Relaxed structures: TiSi2

In TiSi2, one Ti atom in 9 was replaced by Ga, Ge or Ir. All runs used one cell of 27 atoms, in which the atoms and the lattice relaxed.

Ga substituting for Ti in TiSi2 (P3212), 1 in 9, relaxed in r2SCAN:
27
Lattice="2.3521 4.0992 -6.5773 2.3521 -4.0992 -6.5773 -4.7041 0 -6.5773" pbc="T T T"
Si -1.13 -0.666 -15.356
Ti -1.167 2.068 -15.361
Si 1.148 0.692 -15.325
Si 0 -1.215 -13.155
Si 0 1.227 -13.155
Ti 2.354 -0.007 -13.149
Ti -1.172 -2.083 -10.984
Si 1.13 -0.666 -10.953
Si -1.148 0.692 -10.984
Si 3.557 0.68 -10.957
Ti 1.167 2.068 -10.949
Si -1.272 3.434 -10.863
Si -1.08 -0.665 -8.869
Si -3.637 0.654 -8.873
Si 1.147 0.68 -8.775
Ti 1.181 -2.033 -8.729
Ti -1.18 2.016 -8.747
Si 1.202 3.412 -8.74
Si 2.278 -2.719 -6.559
Si 0.056 -1.387 -6.556
Ga -2.352 -0.001 -6.577
Ti 2.35 -0.007 -6.583
Si 0.074 1.381 -6.595
Si 2.297 2.712 -6.599
Si 1.15 -0.688 -4.415
Ti 1.171 2.066 -4.425
Si -1.067 0.654 -4.282

Ga substituting for Ti in TiSi2 (P3212), 1 in 9, relaxed in PBEsol:
27
Lattice="2.3403 4.0807 -6.5643 2.3403 -4.0807 -6.5643 -4.6798 0 -6.564" pbc="T T T"
Si -1.132 -0.67 -15.327
Si 1.151 0.693 -15.296
Ti -1.162 2.058 -15.33
Si 0.001 -1.222 -13.128
Ti 2.343 -0.008 -13.121
Si 0.001 1.229 -13.128
Ti -1.166 -2.073 -10.961
Si -1.15 0.693 -10.96
Si 1.133 -0.67 -10.93
Si 3.533 0.68 -10.934
Ti 1.163 2.058 -10.927
Si -1.252 3.414 -10.844
Si -3.603 0.659 -8.851
Si -1.087 -0.666 -8.849
Si 1.148 0.68 -8.759
Ti 1.175 -2.023 -8.712
Ti -1.173 2.008 -8.731
Si 1.191 3.394 -8.724
Si 2.274 -2.703 -6.551
Ga -2.34 0 -6.564
Ti 2.338 -0.008 -6.571
Si 0.067 1.378 -6.577
Si 2.29 2.695 -6.581
Si 0.05 -1.385 -6.547
Si 1.149 -0.686 -4.404
Ti 1.166 2.057 -4.417
Si -1.076 0.659 -4.278

Ga substituting for Ti in TiSi2 (P3212), 1 in 9, relaxed in HSE06:
27
Lattice="2.3494 4.0932 -6.5543 2.3494 -4.0932 -6.5543 -4.6983 0 -6.5541" pbc="T T T"
Si -1.129 -0.663 -15.302
Si 1.152 0.695 -15.27
Ti -1.16 2.073 -15.309
Si 0 -1.221 -13.109
Ti 2.352 -0.013 -13.105
Si 0 1.22 -13.109
Ti -1.176 -2.081 -10.947
Si 1.13 -0.663 -10.915
Si -1.151 0.695 -10.947
Si 3.543 0.683 -10.918
Ti 1.161 2.073 -10.908
Si -1.278 3.427 -10.819
Si -1.07 -0.666 -8.844
Si -3.635 0.659 -8.849
Ti 1.184 -2.027 -8.692
Si 1.156 0.683 -8.745
Ti -1.173 2.013 -8.716
Si 1.197 3.406 -8.708
Ga -2.349 -0.013 -6.554
Ti 2.347 -0.013 -6.558
Si 0.07 1.375 -6.574
Si 2.296 2.706 -6.577
Si 2.28 -2.719 -6.535
Si 0.053 -1.388 -6.532
Si 1.153 -0.687 -4.4
Ti 1.166 2.066 -4.417
Si -1.063 0.659 -4.26

Ge substituting for Ti in TiSi2 (P3212), 1 in 9, relaxed in r2SCAN:
27
Lattice="2.3648 4.1072 -6.6096 2.3648 -4.1072 -6.6096 -4.6843 0 -6.5934" pbc="T T T"
Si -1.094 -0.665 -15.418
Si 1.178 0.698 -15.386
Ti -1.13 2.072 -15.426
Si 0.03 -1.208 -13.208
Ti 2.385 -0.01 -13.204
Si 0.03 1.203 -13.208
Ti -1.14 -2.084 -11.022
Si 1.154 -0.665 -10.999
Si -1.118 0.698 -11.031
Si 3.585 0.683 -11.008
Ti 1.191 2.072 -10.991
Si -1.232 3.447 -10.884
Si -1.072 -0.66 -8.924
Si -3.606 0.651 -8.919
Ti 1.199 -2.034 -8.769
Si 1.16 0.683 -8.815
Ti -1.165 2.024 -8.786
Si 1.229 3.415 -8.769
Si 2.278 -2.715 -6.584
Si 0.077 -1.404 -6.585
Ge -2.335 0.003 -6.599
Ti 2.36 -0.01 -6.619
Si 0.102 1.393 -6.63
Si 2.303 2.703 -6.629
Si 1.151 -0.693 -4.445
Ti 1.181 2.073 -4.445
Si -1.063 0.651 -4.279

Ge substituting for Ti in TiSi2 (P3212), 1 in 9, relaxed in PBEsol:
27
Lattice="2.3526 4.0882 -6.5946 2.3526 -4.0882 -6.5946 -4.6608 0 -6.5787" pbc="T T T"
Si -1.097 -0.669 -15.385
Si 1.179 0.697 -15.355
Ti -1.127 2.059 -15.393
Si 0.03 -1.215 -13.179
Ti 2.374 -0.01 -13.174
Si 0.03 1.21 -13.179
Ti -1.135 -2.073 -10.995
Si 1.156 -0.669 -10.973
Si -1.12 0.697 -11.003
Si 3.56 0.681 -10.982
Ti 1.187 2.059 -10.965
Si -1.211 3.425 -10.867
Si -1.082 -0.664 -8.896
Si -3.573 0.658 -8.89
Si 1.16 0.681 -8.797
Ti -1.158 2.016 -8.767
Si 1.216 3.398 -8.753
Ti 1.192 -2.025 -8.749
Si 2.275 -2.699 -6.574
Si 0.069 -1.4 -6.574
Ge -2.323 0.007 -6.584
Ti 2.346 -0.01 -6.605
Si 0.092 1.39 -6.61
Si 2.299 2.688 -6.61
Si 1.152 -0.69 -4.431
Ti 1.176 2.064 -4.435
Si -1.073 0.658 -4.279

Ge substituting for Ti in TiSi2 (P3212), 1 in 9, relaxed in HSE06:
27
Lattice="2.3599 4.1007 -6.5892 2.3599 -4.1007 -6.5892 -4.6744 0 -6.5729" pbc="T T T"
Si -1.091 -0.665 -15.37
Ti -1.124 2.074 -15.382
Si 1.181 0.699 -15.337
Si 0.03 -1.211 -13.167
Ti 2.381 -0.013 -13.165
Si 0.03 1.199 -13.167
Ti -1.142 -2.081 -10.988
Si 1.152 -0.665 -10.965
Si -1.12 0.699 -10.998
Si 3.57 0.685 -10.975
Ti 1.185 2.074 -10.953
Si -1.229 3.44 -10.845
Si -1.071 -0.661 -8.901
Si -3.597 0.655 -8.896
Si 1.165 0.685 -8.787
Ti -1.157 2.019 -8.758
Ti 1.199 -2.028 -8.735
Si 1.223 3.408 -8.74
Si 2.28 -2.715 -6.563
Si 0.072 -1.4 -6.565
Ge -2.33 -0.006 -6.578
Ti 2.354 -0.013 -6.597
Si 0.095 1.386 -6.609
Si 2.303 2.701 -6.608
Si 1.152 -0.693 -4.433
Ti 1.176 2.073 -4.437
Si -1.062 0.655 -4.261

Ir substituting for Ti in TiSi2 (P3212), 1 in 9, relaxed in r2SCAN:
27
Lattice="2.3303 4.0792 -6.5114 2.3303 -4.0792 -6.5114 -4.6741 0 -6.5163" pbc="T T T"
Si -1.135 -0.676 -15.214
Si 1.113 0.679 -15.199
Ti -1.192 2.025 -15.217
Si -0.009 -1.279 -13.026
Ti -2.329 -0.001 -13.024
Ti 2.312 -0.001 -13.028
Si -0.009 1.282 -13.026
Si 3.543 0.634 -10.855
Si -1.131 0.679 -10.853
Si -1.249 3.444 -10.867
Ti -1.199 -2.025 -10.848
Si 1.117 -0.676 -10.838
Ti 1.174 2.025 -10.836
Ti 1.151 -2.043 -8.664
Si -1.099 -0.635 -8.674
Si -3.581 0.648 -8.688
Si 1.113 0.634 -8.681
Ti -1.149 2.054 -8.693
Si 1.216 3.429 -8.682
Si 2.307 -2.714 -6.505
Si 0.012 -1.367 -6.499
Ir -2.339 0.01 -6.515
Si 0.019 1.365 -6.52
Si 2.314 2.712 -6.526
Ti 1.175 2.036 -4.361
Si 1.11 -0.65 -4.342
Si -1.097 0.648 -4.341

Ir substituting for Ti in TiSi2 (P3212), 1 in 9, relaxed in PBEsol:
27
Lattice="2.3209 4.0584 -6.4985 2.3209 -4.0584 -6.4985 -4.6578 0 -6.5043" pbc="T T T"
Si -1.14 -0.676 -15.185
Si 1.116 0.679 -15.17
Ti -1.188 2.017 -15.183
Si -0.011 -1.284 -13.001
Ti -2.322 0 -13
Ti 2.301 0 -13.002
Si -0.011 1.291 -13.001
Ti -1.194 -2.019 -10.83
Si 1.119 -0.676 -10.817
Si 3.519 0.639 -10.832
Si -1.137 0.679 -10.832
Ti 1.167 2.017 -10.819
Si -1.243 3.418 -10.841
Si -1.099 -0.64 -8.662
Si 1.118 0.639 -8.666
Si -3.566 0.651 -8.674
Ti -1.149 2.039 -8.673
Si 1.2 3.404 -8.666
Ti 1.147 -2.033 -8.647
Si 2.296 -2.697 -6.493
Si 0.014 -1.361 -6.488
Ir -2.332 0.008 -6.502
Si 0.02 1.361 -6.506
Si 2.301 2.697 -6.511
Ti 1.169 2.026 -4.352
Si 1.116 -0.655 -4.333
Si -1.097 0.651 -4.33

Ir substituting for Ti in TiSi2 (P3212), 1 in 9, relaxed in HSE06:
27
Lattice="2.3273 4.0719 -6.4891 2.3273 -4.0719 -6.4891 -4.6655 0 -6.4931" pbc="T T T"
Si -1.132 -0.675 -15.162
Ti -1.188 2.022 -15.167
Si 1.115 0.679 -15.146
Si -0.007 -1.279 -12.981
Ti -2.322 -0.001 -12.976
Ti 2.308 -0.001 -12.986
Si -0.007 1.281 -12.981
Ti -1.197 -2.021 -10.809
Si 1.117 -0.675 -10.8
Si 3.536 0.633 -10.82
Si -1.129 0.679 -10.815
Ti 1.174 2.022 -10.795
Si -1.247 3.438 -10.832
Si -3.576 0.648 -8.657
Ti -1.145 2.05 -8.664
Si 1.213 3.423 -8.651
Ti 1.149 -2.039 -8.631
Si -1.095 -0.634 -8.64
Si 1.115 0.633 -8.648
Si 2.305 -2.706 -6.483
Si 0.011 -1.369 -6.476
Ir -2.335 0.01 -6.492
Si 0.018 1.366 -6.497
Si 2.313 2.703 -6.504
Si 1.111 -0.649 -4.328
Si -1.093 0.648 -4.327
Ti 1.174 2.032 -4.348
